Relaxed structures: amorphous SiO2/HfO2 with an oxide layer of 75% Nb and 25% U

Each slab has the added oxide between SiO2 below and HfO2 above. Learned potentials melted, quenched and relaxed it. DFT then relaxed only its middle, for up to 12 steps.

A slab (Hf24Nb6O117Si24U2), relaxed in r2SCAN:
173
Lattice="10.5 0 0 0 10.5 0 0 0 30" pbc="T T F"
O 3.696 0.195 5.404
O 1.957 2.213 5.442
O 0.95 10.071 5.491
O 6.264 9.827 5.605
O 7.103 7.134 5.778
O 8.821 9.131 5.787
Si 2.177 0.62 5.864
O 6.562 4.452 5.872
O 9.173 5.46 5.868
O 1.336 4.87 5.958
O 0.394 7.495 6.119
O 3.919 3.954 6.217
Si 7.304 8.705 6.232
Si 5.102 0.3 6.261
Si 2.313 3.588 6.308
Si 7.601 5.665 6.315
Si 10.387 9.056 6.275
O 5.554 1.892 6.381
Si 0.138 5.901 6.469
Si 5.445 3.518 6.675
O 2.238 0.575 7.473
O 4.855 10.169 7.745
O 6.982 8.707 7.846
O 10.259 9.547 7.818
O 2.057 3.175 7.856
O 7.612 5.646 7.937
O 0.058 5.784 8.083
O 5.776 3.847 8.265
Si 1.889 1.726 8.54
Si 5.565 8.991 8.611
O 4.657 7.613 8.65
O 0.335 1.472 8.937
O 2.306 6.482 8.856
Si 6.919 4.729 9.069
Si 10.296 10.442 9.146
Si 0.955 5.763 9.412
O 7.91 3.434 9.501
O 8.79 0.689 9.597
O 2.954 1.48 9.697
Si 3.49 7.184 9.669
O 5.708 9.475 10.167
Si 8.607 2.194 10.298
O 1.323 4.491 10.327
O 6.714 5.603 10.421
O 2.941 8.554 10.378
O 0.186 9.547 10.395
O 0.12 6.691 10.467
O 4.01 6.15 10.791
O 10.002 2.786 10.918
O 4.197 3.496 10.871
Si 3.517 2.051 11.083
O 4.669 1.04 11.577
O 7.712 1.873 11.648
Si 5.353 10.082 11.626
Si 4.055 4.843 11.747
O 2.208 2.205 12.042
Nb 0.821 3.524 12.05
Si 0.435 6.795 12.035
Si 2.707 8.722 11.979
Si 0.019 9.542 12.017
Si 6.841 5.59 12.069
O 2.038 7.228 12.301
O 1.586 9.8 12.43
O 9.41 0.051 12.516
O 10.092 8.068 12.548
O 4.202 9.204 12.472
O 6.705 10.129 12.518
O 8.011 4.62 12.559
O 5.407 5.034 12.617
Si 7.934 0.677 12.724
O 2.816 4.686 12.773
O 7.06 7.035 12.806
O 0.405 5.455 12.918
O 10.321 2.953 13.469
Hf 8.437 3.479 14.097
O 8.002 1.372 14.186
Hf 2.355 6.068 14.328
Si 6.8 7.334 14.406
O 2.723 8.053 14.434
O 5.383 8.1 14.569
O 3.113 0.587 14.943
O 6.513 3.25 14.963
Nb 3.979 9.294 15.029
O 5.627 0.206 15.232
O 6.633 5.884 15.164
O 3.958 5.496 15.314
O 7.822 8.169 15.293
O 1.823 3.619 15.485
O 9.252 4.5 15.486
Nb 5.48 4.562 15.883
O 1.195 6.319 15.888
O 0.688 1.267 16.004
O 0.201 8.888 16.041
Nb 2.563 1.968 16.093
U 6.803 1.223 16.25
O 4.31 2.881 16.317
Hf 0.336 4.492 16.607
O 8.469 10.263 16.721
O 3.788 8.95 16.771
O 8.012 2.312 16.974
Nb 10.435 10.445 17.021
O 8.376 6.596 17.414
Hf 0.982 7.703 17.489
U 7.726 8.287 17.5
O 5.78 4.493 17.738
O 6.165 9.524 17.666
O 10.347 3.104 17.844
O 2.772 1.582 17.956
O 1.523 9.778 17.988
O 0.146 5.914 18.109
O 5.825 1.605 18.198
O 2.741 7.127 18.325
O 2.644 4.272 18.421
O 6.056 7.028 18.393
O 9.782 8.476 18.518
Hf 4.27 3.05 18.621
Hf 4.447 8.214 18.599
O 9.809 0.644 18.813
O 8.229 4.421 19.542
Hf 9.66 2.614 19.582
Hf 6.381 5.498 19.709
O 4.285 9.821 19.693
Hf 2.352 0.377 19.794
Hf 6.18 0.453 19.811
Hf 2.694 5.678 19.813
Nb 9.714 5.753 19.843
O 7.583 9.5 19.784
O 4.693 4.459 20.024
O 0.254 4.277 20.189
Hf 9.634 9.697 20.183
O 7.821 1.723 20.318
O 0.959 1.797 20.348
O 4.26 1.769 20.27
O 0.889 6.781 20.342
O 8.036 6.817 20.315
O 4.327 6.972 20.286
O 1.055 9.533 20.467
O 2.622 0.487 21.945
O 6.126 0.487 21.945
O 9.625 0.487 21.947
O 2.629 5.738 21.945
O 6.131 5.737 21.942
O 9.627 5.736 21.944
O 2.63 3.015 22.145
O 6.132 3.016 22.142
O 9.63 3.015 22.144
O 2.629 8.266 22.14
O 6.128 8.265 22.137
O 9.629 8.265 22.14
Hf 0.878 1.903 22.431
Hf 4.382 1.905 22.43
Hf 7.879 1.903 22.432
Hf 0.879 7.154 22.427
Hf 4.378 7.154 22.425
Hf 7.879 7.153 22.425
Hf 2.63 4.489 23.532
Hf 6.132 4.492 23.53
Hf 9.629 4.489 23.532
Hf 2.628 9.741 23.53
Hf 6.127 9.738 23.529
Hf 9.627 9.739 23.53
O 0.876 0.535 23.904
O 4.376 0.536 23.902
O 7.877 0.536 23.906
O 0.88 5.784 23.9
O 4.382 5.785 23.899
O 7.879 5.788 23.903
O 7.876 8.595 23.949
O 0.879 3.343 23.959
O 4.383 3.345 23.956
O 7.88 3.346 23.956
O 0.878 8.594 23.952
O 4.379 8.593 23.953

A slab (Hf24Nb6O117Si24U2), relaxed in r2SCAN:
173
Lattice="10.5 0 0 0 10.5 0 0 0 30" pbc="T T F"
O 8.274 3.358 5.179
O 6.327 1.685 5.261
O 5.627 4.313 5.495
O 10.084 5.055 5.588
O 4.597 10.316 5.62
O 1.891 0.118 5.719
Si 6.782 3.162 5.751
O 0.167 2.249 5.894
Si 9.652 3.538 6.035
O 1.067 7.062 6.041
O 9.786 10.264 6.02
O 9.02 7.674 6.061
O 7.184 9.766 6.123
Si 5.993 0.391 6.188
O 3.303 5.57 6.336
O 3.271 8.268 6.26
Si 3.222 9.884 6.341
Si 0.534 0.724 6.423
Si 10.114 6.482 6.399
Si 8.67 9.215 6.551
Si 4.653 4.762 6.76
Si 2.508 6.942 6.753
O 6.888 3.154 7.379
O 4.352 3.371 7.597
O 9.363 3.619 7.618
O 5.704 0.952 7.712
O 5.41 5.811 7.726
O 3.261 10.345 7.893
O 9.987 6.098 7.991
O 0.81 0.624 8.052
Si 5.638 2.513 8.185
O 8.748 9.251 8.173
O 2.224 7.022 8.345
Si 9.175 4.836 8.657
O 6.569 7.898 8.671
Si 2.168 0.381 8.942
O 7.698 5.417 8.921
Si 6.348 6.304 8.926
Si 7.689 8.923 9.341
O 5.804 2.767 9.748
O 2.611 1.7 9.765
Si 2.155 6.762 9.918
O 6.999 10.296 9.879
O 9.845 4.316 10.015
O 1.907 5.16 10.138
O 2.045 9.75 10.13
O 5.661 5.992 10.342
O 3.522 7.554 10.334
O 4.502 10.123 10.633
O 8.393 8.287 10.67
Si 0.65 4.455 10.934
Si 3.313 9.066 10.915
O 1.044 7.381 10.98
Si 6.007 10.377 11.162
Si 2.563 2.203 11.309
Si 5.523 2.809 11.342
O 1.191 3.04 11.461
O 3.934 2.999 11.591
O 6.056 1.353 11.864
Si 6.07 5.725 11.881
O 6.214 4.103 12.049
O 6.376 9.109 12.11
O 0.188 5.288 12.241
O 7.431 6.518 12.247
Si 7.693 8.126 12.152
O 2.409 1.139 12.54
Si 0.995 6.666 12.473
O 3.326 8.748 12.511
O 5.004 6.463 12.828
O 2.513 6.247 12.857
Si 3.692 7.303 13.205
O 8.452 8.588 13.472
O 0.476 7.478 13.724
O 0.295 10.163 13.746
Nb 1.361 1.07 14.138
O 10.125 1.987 14.66
O 3.72 7.647 14.775
Hf 9.862 8.649 14.807
O 7.608 1.202 15.115
O 1.863 2.8 15.351
O 4.794 4.869 15.41
O 2.238 0.18 15.477
O 9.053 6.843 15.831
U 8.922 1.723 16.209
Hf 2.566 7.232 16.249
O 7.304 4.295 16.285
O 1.662 5.423 16.293
O 0.837 8.286 16.347
O 9.776 10.237 16.309
O 9.915 4.042 16.694
Nb 1.442 3.718 16.846
Nb 8.625 5.516 16.932
U 5.35 4.797 17.101
Hf 1.355 10.095 17.197
O 0.351 1.734 17.541
O 3.866 6.226 17.491
O 6.873 6.406 17.549
O 7.15 1.938 17.59
O 2.953 8.608 17.676
O 3.34 3.374 17.778
O 2.932 0.695 18.115
O 9.054 6.182 18.82
O 5.775 3.862 18.936
O 1.066 3.952 18.953
O 0.93 9.437 19.129
O 8.749 0.94 19.227
Nb 3.484 2.026 19.197
O 8.645 3.485 19.227
O 1.687 6.651 19.216
O 5.401 8.8 19.189
Hf 3.608 7.491 19.292
O 8.667 8.766 19.26
O 5.299 1.307 19.38
Nb 7.113 2.138 19.413
O 5.255 6.335 19.447
Hf 6.96 7.433 19.404
Hf 10.387 2.248 19.544
Hf 10.461 7.565 19.546
O 1.722 1.678 20.031
Hf 1.685 4.962 20.62
Hf 5.193 4.825 20.745
Hf 8.788 4.846 20.729
Hf 5.258 10.107 20.701
Nb 8.73 10.054 20.706
O 3.545 3.449 20.845
O 7.163 5.994 20.839
Hf 1.745 10.283 20.811
O 7.083 0.673 20.902
O 3.414 5.946 20.911
O 3.585 0.676 20.962
O 10.435 6.051 20.97
O 3.335 8.711 20.985
O 10.285 0.671 21.081
O 6.911 3.384 21.144
O 10.414 3.482 21.213
O 7.025 8.7 21.189
O 10.332 8.674 21.232
O 1.691 4.557 22.815
O 5.192 4.561 22.817
O 8.683 4.562 22.817
O 1.69 9.806 22.811
O 5.192 9.81 22.812
O 8.682 9.81 22.812
O 1.694 2.031 23.006
O 5.196 2.033 23.012
O 8.693 2.034 23.01
O 1.693 7.28 23.008
O 5.193 7.282 23.012
O 8.692 7.283 23.01
Hf 3.444 3.146 23.297
Hf 10.444 3.146 23.298
Hf 6.943 3.151 23.301
Hf 3.445 8.395 23.295
Hf 6.943 8.4 23.298
Hf 10.444 8.394 23.294
Hf 1.694 0.559 24.393
Hf 5.194 0.56 24.397
Hf 8.692 0.561 24.396
Hf 1.693 5.809 24.398
Hf 5.194 5.81 24.402
Hf 8.692 5.811 24.401
O 3.443 1.705 24.823
O 6.944 1.708 24.824
O 10.445 1.706 24.823
O 3.443 4.515 24.771
O 6.941 4.517 24.779
O 10.442 4.516 24.769
O 3.443 6.957 24.825
O 6.945 6.959 24.826
O 10.444 6.957 24.823
O 3.443 9.764 24.766
O 6.941 9.766 24.773
O 10.441 9.765 24.763

A slab (Hf24Nb6O117Si24U2), relaxed in r2SCAN:
173
Lattice="10.5 0 0 0 10.5 0 0 0 31" pbc="T T F"
O 10.432 10.447 5.491
O 2.629 0.649 5.591
O 0.204 5.222 5.589
O 7.85 9.579 5.614
O 2.8 4.302 5.708
O 0.784 2.546 5.769
O 5.471 4.987 5.82
O 8.093 5.905 5.78
O 9.876 7.841 5.942
O 6.049 7.687 5.973
O 5.212 10.276 5.987
Si 1.084 0.961 6.072
Si 1.238 4.073 6.17
Si 9.383 9.387 6.184
O 4.524 2.376 6.304
Si 6.55 6.152 6.287
Si 9.622 6.257 6.289
Si 4.257 4.004 6.403
Si 6.425 9.243 6.372
Si 4.026 0.804 6.46
O 1.032 0.646 7.66
O 1.184 4.244 7.782
O 9.28 9.691 7.789
O 6.723 6.075 7.881
O 9.85 6.064 7.908
O 3.598 0.367 7.993
O 4.113 4.438 7.961
O 6.734 9.429 7.974
Si 8.024 10.09 8.737
Si 2.177 0.593 8.782
O 7.815 1.216 8.828
Si 0.467 5.274 8.802
O 5.628 2.714 9.107
O 7.831 4.026 9.219
Si 7.091 5.511 9.339
Si 4.683 4.044 9.415
O 2.016 9.633 9.546
Si 7.191 2.537 9.551
O 1.475 6.308 9.588
O 2.233 1.807 9.788
O 5.654 5.176 10.051
O 10.313 4.77 10.242
O 7.818 6.686 10.168
O 8.151 9.398 10.161
O 3.431 3.918 10.473
O 10.091 7.896 10.878
Si 8.451 7.986 10.925
O 7.344 2.231 11.129
Si 2.899 2.516 11.082
Si 2.056 9.384 11.127
Nb 0.521 6.238 11.329
O 4.283 1.915 11.69
O 3.406 10.038 11.704
O 0.816 10.251 11.679
O 2.266 7.819 11.793
O 1.711 2.309 12.183
O 9.656 1.653 12.287
O 7.598 8.3 12.301
Si 8.236 2.385 12.448
O 9.328 6.285 12.412
Si 4.351 0.544 12.534
Si 0.635 1.111 12.539
O 4.959 7.88 12.476
O 5.816 10.355 12.524
O 8.439 3.935 12.747
O 1.312 5.487 12.887
Si 6.219 8.832 12.906
Si 3.449 7.667 13.047
Si 8.626 5.341 13.477
O 7.451 1.784 13.721
O 7.07 5.856 13.865
O 3.649 6.274 13.913
O 0.865 0.552 14.041
O 3.759 0.829 14.012
O 2.978 8.772 14.117
O 6.285 8.786 14.558
O 2.878 3.568 14.669
O 9.52 5.225 14.816
O 5.624 3.454 14.936
U 1.823 5.077 15.012
Si 6.89 2.359 15.12
U 5.584 5.731 15.24
Nb 2.136 10.198 15.159
O 5.974 1.109 15.672
Hf 4.083 2.072 15.745
O 1.184 6.568 15.87
O 7.998 3.022 16.038
O 1.192 9.094 16.143
O 2.13 1.419 16.204
Nb 5.641 9.504 16.219
O 0.667 3.798 16.286
O 4.069 5.405 16.379
O 7.035 5.478 16.441
O 3.946 10.235 16.431
Hf 9.161 4.563 16.693
O 9.772 0.989 16.829
O 5.25 7.633 16.806
O 4.337 2.682 17.536
O 9.553 8.866 17.521
O 6.852 9.963 17.459
Hf 0.729 2.004 17.621
O 9.62 6.225 17.787
Nb 0.571 7.902 17.851
Hf 8.715 0.076 18.171
O 9.745 3.314 18.225
O 2.547 6.813 18.192
Nb 4.285 6.793 18.418
O 1.772 9.232 18.536
O 2.435 1.469 18.95
O 1.82 4.202 19.042
O 4.588 4.986 19.091
O 4.383 8.629 19.158
O 10.366 0.622 19.282
O 7.764 1.667 19.335
Hf 3.559 3.192 19.284
O 7.593 5.004 19.361
O 7.732 8.588 19.541
Hf 3.024 10.177 19.62
Hf 8.812 6.794 19.683
O 0.081 7.704 19.669
Hf 8.871 3.453 20.008
O 5.408 6.806 20.277
O 5.194 0.078 20.498
O 9.993 5.164 20.489
Hf 6.048 8.653 20.529
O 5.169 3.007 20.557
Nb 1.348 4.783 20.812
Hf 6.118 4.919 20.758
Hf 6.546 1.566 20.933
O 10.311 2.584 21.105
Hf 10.432 0.67 21.233
O 2.319 6.268 21.152
O 2.573 3.273 21.257
O 1.947 10.202 21.257
O 8.374 0.202 21.476
O 7.461 3.333 21.451
O 7.844 6.652 21.469
O 6.214 8.682 22.581
O 6.182 5.217 22.828
O 1.139 4.787 22.897
O 1.062 1.225 22.972
O 1.146 8.289 23.044
O 3.616 8.358 23.015
O 6.428 1.392 23.072
O 3.694 4.896 23.074
O 3.633 1.24 23.16
Hf 2.793 3.104 23.302
Hf 2.587 6.559 23.32
Hf 7.62 10.053 23.308
O 8.888 4.597 23.364
Hf 2.505 10.055 23.384
Hf 7.829 6.423 23.491
O 8.864 8.449 23.535
O 8.939 0.964 23.96
Hf 7.741 2.902 24.45
Hf 5.103 8.331 24.429
Hf 10.467 4.782 24.548
Hf 5.223 5.032 24.583
Hf 0.025 8.124 24.585
Hf 5.155 1.145 24.681
Hf 0.2 1.445 24.681
O 1.464 3.108 24.827
O 4.38 3.109 24.752
O 1.273 6.534 24.89
O 3.96 6.649 24.918
O 6.452 6.861 24.865
O 6.399 9.868 24.877
O 9.333 6.474 25.008
O 0.872 10.019 25.034
O 3.849 9.991 24.99
O 9.551 3.054 25.39
O 6.912 4.387 25.369
O 6.681 1.835 25.689

A slab (Hf24Nb6O117Si24U2), relaxed in r2SCAN:
173
Lattice="10.5 0 0 0 10.5 0 0 0 30" pbc="T T F"
O 8.019 7.15 5.193
O 6.321 9.27 5.298
O 5.318 6.712 5.445
O 8.17 0.663 5.648
O 4.869 4.063 5.586
O 5.598 1.404 5.82
O 0.346 6.641 5.84
Si 6.573 7.713 5.771
O 3.066 2.214 5.998
Si 6.651 0.181 6.085
O 2.818 5.676 6.092
O 0.367 1.914 6.237
Si 4.449 5.534 6.186
Si 9.285 6.987 6.232
Si 4.62 2.615 6.318
O 8.524 3.012 6.418
Si 9.27 1.555 6.513
O 1.88 10.378 6.563
Si 1.857 1.486 6.795
Si 1.638 6.504 6.842
O 9.398 8.479 6.884
O 8.886 5.684 7.114
O 2.342 7.92 7.162
O 6.735 7.722 7.391
Si 8.494 4.187 7.53
O 6.513 10.289 7.683
O 9.37 0.597 7.837
O 4.791 5.529 7.781
Si 1.972 9.331 7.797
O 4.869 2.918 7.92
Si 9.541 9.507 8.14
O 7.057 4.287 8.23
O 1.124 5.967 8.309
O 2.27 1.735 8.383
Si 6.81 8.898 8.501
O 9.59 3.572 8.558
Si 5.484 4.293 8.575
O 0.569 9.319 8.633
O 3.149 9.835 8.789
O 8.336 9.05 9.107
Si 2.924 0.749 9.53
O 5.953 8.575 9.815
O 2.781 5.161 9.938
Si 1.412 5.967 9.865
O 5.062 4.128 10.137
Si 9.742 3.903 10.189
O 4.253 1.036 10.433
O 0.151 5.206 10.507
O 1.629 7.404 10.55
O 1.691 0.714 10.564
O 10.48 2.655 10.888
Si 3.628 4.25 10.923
O 8.379 4.163 11.034
O 2.64 3.012 11.314
Si 1.342 2.031 11.421
Si 6.124 8.479 11.436
O 5.359 7.137 11.893
Si 4.79 0.75 11.957
O 7.642 8.429 12.001
O 5.399 9.776 12.048
Si 1.415 7.944 12.058
O 3.909 4.989 12.313
O 10.348 8.252 12.262
O 2.241 9.315 12.256
O 5.865 1.869 12.405
Si 8.02 4.596 12.576
O 6.426 4.839 12.719
Si 5.183 5.849 12.848
O 1.159 1.378 12.904
O 8.733 5.996 12.969
O 3.616 0.809 13.136
O 1.909 6.876 13.141
Si 2.139 0.08 13.234
Nb 8.88 7.909 13.39
O 8.149 3.284 13.566
Nb 6.492 2.402 14.157
O 4.754 6.182 14.343
O 9.429 9.708 14.359
O 2.396 3.972 14.471
O 7.253 7.998 14.605
O 4.841 3.138 14.677
Hf 2.78 6.095 14.668
O 1.708 10.19 14.719
O 6.383 0.768 14.899
O 9.921 7.197 14.969
U 3.047 2.408 15.41
Nb 10.446 0.117 15.614
O 1.358 1.818 16.019
O 8.6 4.903 15.961
O 3.14 7.531 15.982
O 9.36 1.656 16.066
O 1.275 5.67 16.066
O 6.823 2.767 16.309
Nb 6.96 8.36 16.368
Nb 9.891 6.154 16.48
O 3.957 1.2 16.818
O 5.311 9.377 16.836
O 7.699 9.98 16.872
O 0.074 9.523 17.03
Hf 6.217 0.873 17.094
O 3.15 3.857 17.113
O 8.499 7.455 17.24
U 8.638 3.219 17.277
O 5.91 6.923 17.324
O 10.472 4.072 17.452
Hf 4.085 7.872 17.613
Nb 1.852 4.896 17.854
O 0.212 6.521 18.28
O 7.77 1.734 18.365
O 2.812 6.397 18.509
O 7.905 4.81 18.646
Hf 9.768 8.575 18.798
O 5.274 1.278 18.948
O 3.307 9.237 18.917
Hf 3.267 0.769 18.979
O 1.445 1.462 18.955
Hf 6.911 6.617 19.232
O 8.896 10.169 19.366
O 5.439 7.937 19.646
O 1.538 4.387 19.659
O 8.424 7.533 19.829
O 9.635 2.974 19.872
O 0.731 8.36 20.091
Hf 1.303 6.554 20.308
Hf 8.487 1.207 20.404
O 3.335 2.46 20.428
Hf 1.18 2.491 20.57
Hf 8.504 4.472 20.621
O 7.077 2.954 20.718
Hf 5.333 2.045 20.839
Hf 4.115 8.616 20.86
O 3.583 0.103 21.005
O 6.826 5.632 20.981
O 6.644 0.489 21.131
O 10.191 5.569 21.107
O 3.124 6.925 21.11
O 10.351 1.026 21.199
O 1.512 4.157 22.715
O 5.007 4.158 22.717
O 8.517 4.16 22.717
O 1.507 9.408 22.709
O 5.017 9.409 22.71
O 8.512 9.41 22.71
O 1.516 1.436 22.898
O 5.01 1.437 22.903
O 8.513 1.436 22.903
O 1.513 6.682 22.907
O 5.012 6.684 22.905
O 8.51 6.685 22.905
Hf 3.262 0.318 23.189
Hf 6.762 0.319 23.191
Hf 10.264 0.317 23.19
Hf 3.262 5.565 23.2
Hf 6.761 5.568 23.197
Hf 10.261 5.566 23.2
Hf 1.514 2.901 24.296
Hf 5.011 2.901 24.298
Hf 8.515 2.901 24.296
Hf 1.512 8.152 24.294
Hf 5.013 8.153 24.294
Hf 8.512 8.156 24.295
O 3.262 1.748 24.723
O 6.762 1.754 24.719
O 10.265 1.752 24.716
O 3.258 4.192 24.673
O 6.762 4.195 24.668
O 10.266 4.194 24.674
O 3.264 7.002 24.726
O 6.76 7.005 24.723
O 10.26 7.004 24.722
O 3.26 9.442 24.657
O 6.764 9.448 24.666
O 10.261 9.446 24.665

A slab (Hf24Nb6O117Si24U2), relaxed in r2SCAN:
173
Lattice="10.5 0 0 0 10.5 0 0 0 30" pbc="T T F"
O 5.676 0.878 5.166
O 5.989 3.707 5.299
O 4.788 8.552 5.382
O 7.83 5.786 5.574
O 5.156 6.067 5.929
Si 5.959 2.256 6.049
O -0.001 6.681 6.021
Si 5.198 10.013 5.986
Si 6.423 5.077 6.075
O 2.629 6.923 6.061
Si 4.192 7.309 6.288
O 2.158 2.069 6.443
O 1.403 4.589 6.438
Si 8.938 6.659 6.429
O 8.448 8.192 6.422
O 8.978 0.225 6.657
O 7.445 2.252 6.672
O 3.774 10.405 6.655
Si 1.363 6.176 6.761
O 10.113 2.678 6.964
O 6.44 9.789 7.007
O 4.737 2.256 7.149
Si 1.163 3.161 7.125
Si 3.377 1.341 7.239
Si 8.029 9.513 7.215
Si 8.837 1.728 7.269
O 6.666 4.734 7.669
O 8.926 6.031 7.939
O 4.245 7.67 7.886
O 1.363 6.406 8.389
O 6.693 7.176 8.51
Si 7.486 5.762 8.623
O 2.813 1.052 8.736
O 1.645 3.34 8.68
O 8.263 9.516 8.825
O 8.643 1.626 8.877
Si 5.213 7.354 9.127
Si 2.608 2.45 9.624
Si 8.22 0.318 9.798
O 4.85 5.911 9.791
O 4.002 3.287 9.852
Si 1.219 6.105 9.954
O 7.74 5.26 10.134
O 10.384 5.254 10.209
O 5.207 8.548 10.195
O 6.733 0.229 10.515
Si 3.972 4.77 10.526
O 2.444 5.234 10.504
O 1.192 7.449 10.869
O 9.317 0.188 10.965
O 1.895 2.357 11.071
Si 9.064 5.255 11.103
Si 6.108 9.4 11.247
O 7.323 8.545 11.884
O 9.035 3.962 12.041
O 4.418 4.649 12.084
O 9.03 6.585 12.052
O 2.93 0.418 12.31
O 0.161 9.223 12.513
O 5.133 9.653 12.509
Si 2.079 1.768 12.554
Nb 9.486 0.484 12.848
O 8.146 1.718 12.824
O 3.103 6.86 12.756
U 1.348 7.848 12.924
O 5.659 6.702 13.063
O 0.609 1.431 13.162
Si 4.305 5.83 13.186
Nb 7.504 7.068 13.161
Si 3.917 10.185 13.382
O 2.871 2.652 13.694
Nb 8.299 3.46 13.764
O 0.741 6.037 13.909
O 7.761 5.295 13.972
O 2.891 9.201 14.176
O 4.521 0.748 14.447
O 8.976 10.149 14.416
O 6.687 2.888 14.617
O 3.995 5.286 14.665
O 7.753 7.9 14.769
O 9.633 3.006 14.9
O 0.523 8.325 14.885
Si 3.637 1.982 15.002
O 2.388 1.329 15.845
Nb 0.63 6.261 15.775
O 4.543 2.879 15.99
Hf 9.248 8.869 15.986
Si 6.183 3.113 16.13
Si 3.893 6.06 16.128
O 2.485 6.939 16.088
O 0.829 4.516 16.221
O 9.316 6.629 16.199
O 5.224 6.99 16.151
O 0.236 0.148 16.334
Hf 0.508 2.453 16.396
U 1.953 9.666 16.497
O 6.808 4.554 16.664
Hf 7.061 6.606 16.711
O 3.668 9.234 17.071
O 6.737 2.148 17.288
O 0.433 8.294 17.282
O 7.76 8.513 17.276
O 3.827 5.066 17.368
O 9.641 2.622 17.757
O 1.755 2.799 17.951
O 6.614 6.592 18.642
Hf 7.505 3.367 18.694
O 1.933 10.139 18.716
Hf 3.567 3.751 18.915
O 9.12 4.745 18.986
O 5.828 9.167 18.986
O 9.181 9.805 18.977
O 2.202 7.649 19.15
O 5.645 4.044 19.194
O 9.199 7.288 19.157
Hf 0.3 3.494 19.267
O 1.879 4.866 19.303
Hf 3.899 8.824 19.264
Hf 0.348 8.489 19.394
Nb 7.523 8.53 19.375
O 3.376 2.059 19.929
O 7.998 2.051 19.991
O 0.367 1.815 20.352
Hf 5.809 5.732 20.437
O 4.292 7.165 20.351
Hf 9.122 0.589 20.548
Hf 2.132 0.728 20.527
Nb 9.127 5.926 20.574
Hf 2.374 6.246 20.621
O 0.401 7.005 20.841
O 3.88 4.731 20.863
O 7.456 7.142 20.866
O 7.63 9.716 20.939
O 3.588 9.808 20.905
O 0.051 4.513 21.044
O 7.522 4.647 20.953
O 0.424 9.805 20.979
O 2.135 0.504 22.636
O 5.635 0.508 22.637
O 9.128 0.509 22.637
O 2.136 5.754 22.635
O 5.634 5.757 22.635
O 9.127 5.758 22.636
O 2.14 3.228 22.827
O 5.64 3.231 22.833
O 9.139 3.232 22.833
O 2.14 8.479 22.828
O 5.641 8.481 22.833
O 9.138 8.483 22.833
Hf 0.39 4.345 23.119
Hf 3.889 4.346 23.12
Hf 7.388 4.348 23.122
Hf 0.39 9.595 23.12
Hf 3.891 9.595 23.121
Hf 7.388 9.598 23.124
Hf 2.14 1.759 24.22
Hf 5.639 1.76 24.223
Hf 9.138 1.762 24.222
Hf 2.14 7.008 24.218
Hf 5.64 7.008 24.221
Hf 9.138 7.011 24.221
O 0.386 0.466 24.59
O 3.89 0.465 24.592
O 7.385 0.469 24.597
O 0.392 2.907 24.646
O 3.888 2.907 24.647
O 7.391 2.91 24.648
O 0.386 5.716 24.588
O 3.889 5.714 24.591
O 7.385 5.718 24.594
O 0.392 8.156 24.645
O 3.889 8.156 24.647
O 7.391 8.159 24.649
